Relaxed structures from a DFT study of atomic Al adsorbed on Al/Ni-terminated NiAl(110) precovered with 12.2 Al per nm²

They can include metastable forms and reference structures, such as a clean host or a free molecule. Learned potentials proposed many of the starting structures, and made any amorphous part.

A slab (Al77Ni56), relaxed in rev-vdW-DF2 with the first 56 atoms held:
133
Lattice="14.112 0 0 -4.704 11.6418 0 0 0 22.5" pbc="T T F"
Ni 0 0 6
Ni 7.056 0 6
Al 4.704 0.832 6
Al 11.76 0.832 6
Ni 2.352 1.663 6
Ni 9.408 1.663 6
Al 0 2.495 6
Al 7.056 2.495 6
Ni 4.704 3.326 6
Ni 11.76 3.326 6
Al 2.352 4.158 6
Al 9.408 4.158 6
Ni 0 4.989 6
Ni 7.056 4.989 6
Al -2.352 5.821 6
Al 4.704 5.821 6
Ni 2.352 6.652 6
Ni 9.408 6.652 6
Al 0 7.484 6
Al 7.056 7.484 6
Ni -2.352 8.316 6
Ni 4.704 8.316 6
Al 2.352 9.147 6
Al 9.408 9.147 6
Ni 0 9.979 6
Ni 7.056 9.979 6
Al -2.352 10.81 6
Al 4.704 10.81 6
Ni 3.528 0 8.037
Ni 10.584 0 8.037
Al 1.176 0.832 8.037
Al 8.232 0.832 8.037
Ni 5.88 1.663 8.037
Ni 12.936 1.663 8.037
Al 3.528 2.495 8.037
Al 10.584 2.495 8.037
Ni 1.176 3.326 8.037
Ni 8.232 3.326 8.037
Al -1.176 4.158 8.037
Al 5.88 4.158 8.037
Ni 3.528 4.989 8.037
Ni 10.584 4.989 8.037
Al 1.176 5.821 8.037
Al 8.232 5.821 8.037
Ni -1.176 6.652 8.037
Ni 5.88 6.652 8.037
Al 3.528 7.484 8.037
Al 10.584 7.484 8.037
Ni 1.176 8.316 8.037
Ni 8.232 8.316 8.037
Al -1.176 9.147 8.037
Al 5.88 9.147 8.037
Ni -3.528 9.979 8.037
Ni 3.528 9.979 8.037
Al 1.176 10.81 8.037
Al 8.232 10.81 8.037
Ni 0 0.011 10.034
Ni 2.36 1.664 10.035
Ni 9.395 1.678 10.05
Ni 11.778 3.333 10.012
Ni -0.006 4.991 10.017
Ni 2.342 6.622 10.01
Ni -2.352 8.309 10.039
Ni 4.702 8.311 10.048
Al 9.401 9.146 10.037
Ni 0.003 9.972 10.049
Al -2.345 10.812 10.03
Al 4.721 0.831 10.054
Al 11.761 0.836 10.109
Al 0.008 2.497 10.12
Al 7.051 2.497 10.075
Ni 4.706 3.338 10.059
Al 2.351 4.141 10.117
Al 9.425 4.182 10.092
Ni 7.059 4.992 10.077
Al 4.698 5.804 10.097
Al 11.754 5.826 10.128
Ni 9.401 6.655 10.057
Al -0.005 7.484 10.123
Al 7.05 7.483 10.067
Al 2.329 9.125 10.079
Ni 7.045 9.973 10.051
Al 4.722 10.822 10.1
Ni 2.376 11.633 10.076
Al 1.175 0.845 12.043
Al 10.608 2.509 12.017
Al -1.176 4.161 12.025
Al 1.17 5.818 12.02
Al 3.494 7.453 12.012
Ni -3.524 9.995 12.007
Al 8.232 10.813 12.042
Ni -1.191 11.631 12.042
Ni 5.891 1.595 12.108
Al 3.552 2.485 12.064
Ni 8.23 3.332 12.086
Al 5.891 4.188 12.139
Al 8.213 5.81 12.135
Ni 5.904 6.679 12.117
Al 10.587 7.479 12.062
Ni 8.243 8.347 12.062
Al -1.179 9.146 12.062
Al 5.851 9.135 12.135
Ni 3.505 9.953 12.066
Al 1.205 10.803 12.111
Al 8.25 0.845 12.15
Ni 12.951 1.636 12.288
Ni 1.21 3.303 12.317
Ni 3.546 4.953 12.255
Ni 10.527 5.01 12.343
Ni -1.182 6.678 12.317
Ni 1.153 8.367 12.322
Ni 5.915 11.628 12.26
Al 6.997 2.616 14.14
Al 9.485 9.154 14.081
Al -2.384 10.813 14.087
Al 4.753 0.764 14.155
Al 4.538 6.395 14.24
Al 7.093 7.422 14.209
Al 4.45 10.829 14.167
Al 11.255 1.352 14.342
Al -0.379 3.047 14.346
Al 9.543 3.546 14.272
Al 2.035 4.742 14.338
Al 2.82 8.709 14.265
Al 13.858 0.335 14.45
Al -1.998 5.227 14.36
Al 0.435 6.929 14.362
Al 2.17 1.976 14.457
Al 4.506 3.601 14.521
Al 9.619 6.365 14.528
Al -2.099 7.97 14.475
Al 0.181 9.679 14.527
Al 7.01 10.2 14.541

A slab (Al77Ni56), relaxed in rev-vdW-DF2 with the first 56 atoms held:
133
Lattice="14.112 0 0 -4.704 11.6418 0 0 0 22.5" pbc="T T F"
Ni 0 0 6
Ni 7.056 0 6
Al 4.704 0.832 6
Al 11.76 0.832 6
Ni 2.352 1.663 6
Ni 9.408 1.663 6
Al 0 2.495 6
Al 7.056 2.495 6
Ni 4.704 3.326 6
Ni 11.76 3.326 6
Al 2.352 4.158 6
Al 9.408 4.158 6
Ni 0 4.989 6
Ni 7.056 4.989 6
Al -2.352 5.821 6
Al 4.704 5.821 6
Ni 2.352 6.652 6
Ni 9.408 6.652 6
Al 0 7.484 6
Al 7.056 7.484 6
Ni -2.352 8.316 6
Ni 4.704 8.316 6
Al 2.352 9.147 6
Al 9.408 9.147 6
Ni 0 9.979 6
Ni 7.056 9.979 6
Al -2.352 10.81 6
Al 4.704 10.81 6
Ni 3.528 0 8.037
Ni 10.584 0 8.037
Al 1.176 0.832 8.037
Al 8.232 0.832 8.037
Ni 5.88 1.663 8.037
Ni 12.936 1.663 8.037
Al 3.528 2.495 8.037
Al 10.584 2.495 8.037
Ni 1.176 3.326 8.037
Ni 8.232 3.326 8.037
Al -1.176 4.158 8.037
Al 5.88 4.158 8.037
Ni 3.528 4.989 8.037
Ni 10.584 4.989 8.037
Al 1.176 5.821 8.037
Al 8.232 5.821 8.037
Ni -1.176 6.652 8.037
Ni 5.88 6.652 8.037
Al 3.528 7.484 8.037
Al 10.584 7.484 8.037
Ni 1.176 8.316 8.037
Ni 8.232 8.316 8.037
Al -1.176 9.147 8.037
Al 5.88 9.147 8.037
Ni -3.528 9.979 8.037
Ni 3.528 9.979 8.037
Al 1.176 10.81 8.037
Al 8.232 10.81 8.037
Ni 0.012 0.003 10.046
Ni 2.366 1.67 10.041
Ni 9.41 1.672 10.035
Ni 11.779 3.336 10.008
Ni -0.015 4.994 10.012
Ni 2.334 6.623 10.005
Ni 9.392 6.647 10.045
Ni -2.359 8.308 10.038
Ni 4.705 8.339 10.042
Al 9.389 9.139 10.05
Ni 0.001 9.984 10.05
Al -2.341 10.817 10.036
Al 4.72 0.848 10.069
Al 11.782 0.843 10.089
Al 0.014 2.495 10.12
Al 7.047 2.486 10.091
Ni 4.704 3.347 10.087
Al 2.34 4.143 10.104
Al 9.418 4.174 10.096
Ni 7.056 4.968 10.094
Al 4.713 5.822 10.073
Al 11.748 5.825 10.12
Al -0.007 7.484 10.12
Al 7.049 7.476 10.08
Al 2.328 9.128 10.086
Ni 7.037 9.985 10.072
Al 4.709 10.822 10.081
Ni 2.371 11.623 10.058
Al 10.61 2.509 12.003
Al -1.175 4.161 12.019
Al 1.16 5.815 12.017
Al 3.498 7.477 11.979
Al 10.566 7.47 12.05
Al -1.183 9.13 12.043
Ni -3.517 9.986 12.012
Al 1.2 0.84 12.059
Al 8.25 0.829 12.107
Al 3.523 2.539 12.119
Ni 8.224 3.307 12.117
Ni 3.557 5.007 12.124
Al 8.219 5.795 12.134
Ni 8.216 8.344 12.114
Al 5.853 9.12 12.137
Ni 3.516 9.965 12.091
Al 1.189 10.824 12.082
Al 8.242 10.818 12.067
Ni -1.165 11.627 12.064
Ni 5.922 11.637 12.136
Ni 5.823 1.681 12.181
Al 5.869 4.17 12.2
Ni 5.906 6.645 12.153
Ni 12.975 1.644 12.285
Ni 1.2 3.298 12.34
Ni 10.543 5.01 12.34
Ni -1.214 6.662 12.294
Ni 1.145 8.36 12.325
Al 9.55 9.118 14.097
Al -2.349 10.771 14.091
Al 4.686 10.854 14.107
Al 4.569 0.946 14.183
Al 7.151 2.412 14.157
Al 2.245 4.705 14.246
Al 4.476 6.304 14.18
Al 7.065 7.34 14.248
Al 11.324 1.321 14.283
Al 9.593 3.562 14.269
Al 2.856 8.669 14.258
Al -0.391 3.079 14.363
Al -2.011 5.205 14.366
Al 0.451 6.849 14.364
Al 0.201 9.607 14.444
Al 13.903 0.351 14.455
Al 9.619 6.357 14.524
Al -2.081 7.917 14.475
Al 2.085 1.955 14.562
Al 7.124 10.104 14.648
Al 2.24 11.424 14.726

A slab (Al77Ni56), relaxed in rev-vdW-DF2 with the first 56 atoms held:
133
Lattice="14.112 0 0 -4.704 11.6418 0 0 0 22.5" pbc="T T F"
Ni 0 0 6
Ni 7.056 0 6
Al 4.704 0.832 6
Al 11.76 0.832 6
Ni 2.352 1.663 6
Ni 9.408 1.663 6
Al 0 2.495 6
Al 7.056 2.495 6
Ni 4.704 3.326 6
Ni 11.76 3.326 6
Al 2.352 4.158 6
Al 9.408 4.158 6
Ni 0 4.989 6
Ni 7.056 4.989 6
Al -2.352 5.821 6
Al 4.704 5.821 6
Ni 2.352 6.652 6
Ni 9.408 6.652 6
Al 0 7.484 6
Al 7.056 7.484 6
Ni -2.352 8.316 6
Ni 4.704 8.316 6
Al 2.352 9.147 6
Al 9.408 9.147 6
Ni 0 9.979 6
Ni 7.056 9.979 6
Al -2.352 10.81 6
Al 4.704 10.81 6
Ni 3.528 0 8.037
Ni 10.584 0 8.037
Al 1.176 0.832 8.037
Al 8.232 0.832 8.037
Ni 5.88 1.663 8.037
Ni 12.936 1.663 8.037
Al 3.528 2.495 8.037
Al 10.584 2.495 8.037
Ni 1.176 3.326 8.037
Ni 8.232 3.326 8.037
Al -1.176 4.158 8.037
Al 5.88 4.158 8.037
Ni 3.528 4.989 8.037
Ni 10.584 4.989 8.037
Al 1.176 5.821 8.037
Al 8.232 5.821 8.037
Ni -1.176 6.652 8.037
Ni 5.88 6.652 8.037
Al 3.528 7.484 8.037
Al 10.584 7.484 8.037
Ni 1.176 8.316 8.037
Ni 8.232 8.316 8.037
Al -1.176 9.147 8.037
Al 5.88 9.147 8.037
Ni -3.528 9.979 8.037
Ni 3.528 9.979 8.037
Al 1.176 10.81 8.037
Al 8.232 10.81 8.037
Ni 0.007 0.007 10.038
Ni 2.368 1.669 10.045
Ni 9.425 1.692 10.005
Ni 11.775 3.321 10.012
Ni -0.019 4.98 10.008
Ni 2.351 6.643 10.034
Ni 9.394 6.646 10.041
Ni -2.364 8.312 10.045
Al 9.397 9.14 10.036
Ni 7.054 9.973 10.05
Al -2.333 10.818 10.049
Ni 2.351 11.618 10.042
Al 4.711 0.84 10.079
Al 11.768 0.831 10.12
Al 0.012 2.49 10.12
Al 7.047 2.493 10.073
Ni 4.704 3.348 10.094
Al 2.342 4.142 10.096
Al 9.42 4.173 10.103
Ni 7.056 4.968 10.087
Al 4.713 5.829 10.091
Al 11.746 5.821 10.12
Al -0.022 7.472 10.09
Al 7.04 7.467 10.07
Ni 4.685 8.334 10.058
Al 2.347 9.136 10.082
Ni 0.019 9.973 10.072
Al 4.729 10.829 10.086
Al 1.195 0.845 12.049
Al 8.262 0.839 11.98
Al 10.601 2.5 12.017
Al -1.177 4.154 12.019
Al 1.151 5.806 12.003
Ni -3.539 9.972 12.011
Al 8.239 10.827 12.043
Al 3.541 2.52 12.133
Ni 8.205 3.309 12.123
Ni 3.536 5.007 12.117
Al 8.237 5.777 12.119
Al 3.509 7.486 12.108
Al 10.56 7.476 12.059
Ni 1.133 8.321 12.138
Ni 8.222 8.33 12.065
Al -1.186 9.139 12.067
Al 5.868 9.133 12.082
Ni 3.54 9.992 12.09
Al 1.204 10.837 12.138
Ni -1.159 11.612 12.113
Ni 5.854 1.67 12.151
Al 5.891 4.146 12.2
Ni 5.937 6.635 12.182
Ni 12.974 1.653 12.294
Ni 1.217 3.305 12.339
Ni 10.56 5.017 12.338
Ni -1.214 6.671 12.285
Ni 5.912 11.598 12.325
Al 2.372 9.103 14.108
Al 9.406 9.187 14.091
Al -2.493 10.838 14.097
Al 4.696 0.974 14.247
Al 7.281 2.017 14.178
Al 9.515 3.611 14.244
Al 4.604 5.907 14.158
Al 7.191 7.371 14.185
Al 2.166 4.752 14.269
Al 0.436 6.994 14.283
Al 4.2 11.289 14.258
Al 11.309 1.466 14.364
Al -0.341 3.111 14.365
Al -1.963 5.236 14.362
Al 6.856 10.351 14.444
Al 13.842 0.399 14.475
Al 2.142 1.958 14.524
Al -2.143 7.964 14.455
Al 9.673 6.36 14.561
Al -0.067 9.851 14.644
Al 4.817 8.535 14.728

A slab (Al77Ni56), relaxed in rev-vdW-DF2 with the first 56 atoms held:
133
Lattice="14.112 0 0 -4.704 11.6418 0 0 0 22.5" pbc="T T F"
Ni 0 0 6
Ni 7.056 0 6
Al 4.704 0.832 6
Al 11.76 0.832 6
Ni 2.352 1.663 6
Ni 9.408 1.663 6
Al 0 2.495 6
Al 7.056 2.495 6
Ni 4.704 3.326 6
Ni 11.76 3.326 6
Al 2.352 4.158 6
Al 9.408 4.158 6
Ni 0 4.989 6
Ni 7.056 4.989 6
Al -2.352 5.821 6
Al 4.704 5.821 6
Ni 2.352 6.652 6
Ni 9.408 6.652 6
Al 0 7.484 6
Al 7.056 7.484 6
Ni -2.352 8.316 6
Ni 4.704 8.316 6
Al 2.352 9.147 6
Al 9.408 9.147 6
Ni 0 9.979 6
Ni 7.056 9.979 6
Al -2.352 10.81 6
Al 4.704 10.81 6
Ni 3.528 0 8.037
Ni 10.584 0 8.037
Al 1.176 0.832 8.037
Al 8.232 0.832 8.037
Ni 5.88 1.663 8.037
Ni 12.936 1.663 8.037
Al 3.528 2.495 8.037
Al 10.584 2.495 8.037
Ni 1.176 3.326 8.037
Ni 8.232 3.326 8.037
Al -1.176 4.158 8.037
Al 5.88 4.158 8.037
Ni 3.528 4.989 8.037
Ni 10.584 4.989 8.037
Al 1.176 5.821 8.037
Al 8.232 5.821 8.037
Ni -1.176 6.652 8.037
Ni 5.88 6.652 8.037
Al 3.528 7.484 8.037
Al 10.584 7.484 8.037
Ni 1.176 8.316 8.037
Ni 8.232 8.316 8.037
Al -1.176 9.147 8.037
Al 5.88 9.147 8.037
Ni -3.528 9.979 8.037
Ni 3.528 9.979 8.037
Al 1.176 10.81 8.037
Al 8.232 10.81 8.037
Ni -0.002 0.006 10.04
Al 4.712 0.839 10.049
Ni 2.361 1.668 10.045
Ni 11.761 3.332 10.036
Ni 0 4.999 10.001
Ni 2.34 6.622 10.003
Ni -2.359 8.318 10.038
Ni 4.7 8.336 10.039
Ni 0.012 9.985 10.046
Al -2.342 10.819 10.027
Al 11.756 0.842 10.107
Ni 9.395 1.676 10.069
Al 0.011 2.498 10.102
Al 7.046 2.491 10.089
Ni 4.705 3.343 10.091
Al 2.344 4.137 10.095
Al 9.407 4.16 10.096
Ni 7.056 4.989 10.08
Al -2.343 5.837 10.097
Al 4.711 5.822 10.068
Ni 9.411 6.628 10.052
Al -0.002 7.49 10.119
Al 7.063 7.487 10.082
Al 2.324 9.127 10.085
Al 9.382 9.132 10.064
Ni 7.04 9.989 10.069
Al 4.712 10.832 10.088
Ni 2.366 11.629 10.071
Ni 3.524 0.009 12.043
Al -1.151 4.174 12.003
Al 1.173 5.815 12.014
Al 3.493 7.468 11.985
Al -1.164 9.151 12.041
Ni -3.5 9.992 11.996
Al 1.188 0.842 12.054
Ni 5.805 1.625 12.124
Al 3.532 2.521 12.133
Al 10.583 2.502 12.07
Ni 8.183 3.316 12.147
Ni 3.547 4.981 12.107
Al 8.23 5.809 12.137
Ni 5.911 6.654 12.118
Al 10.579 7.491 12.058
Al 5.836 9.113 12.106
Ni 3.514 9.972 12.062
Al 1.203 10.812 12.129
Al 8.256 10.833 12.059
Al 8.232 0.823 12.162
Ni 12.971 1.681 12.218
Al 5.863 4.186 12.176
Ni 10.605 5.022 12.188
Ni 8.197 8.351 12.199
Ni 5.914 11.578 12.218
Ni 1.204 3.293 12.314
Ni -1.185 6.681 12.296
Ni 1.139 8.357 12.331
Al 6.879 2.438 14.12
Al 9.425 4.014 14.12
Al 9.574 9.202 14.102
Al -2.306 10.761 14.075
Al 4.695 0.774 14.223
Al 11.579 1.174 14.219
Al 2.245 4.663 14.242
Al 4.456 6.258 14.155
Al 4.463 10.729 14.195
Al -0.349 3.062 14.33
Al -2.04 5.231 14.306
Al 6.985 7.326 14.258
Al 2.826 8.635 14.252
Al 0.477 6.821 14.377
Al -0.082 0.292 14.528
Al 2.179 1.913 14.548
Al -2.013 7.953 14.455
Al 0.23 9.639 14.513
Al 7.067 10.069 14.511
Al 9.625 6.569 14.643
Al 9.133 1.571 15.068
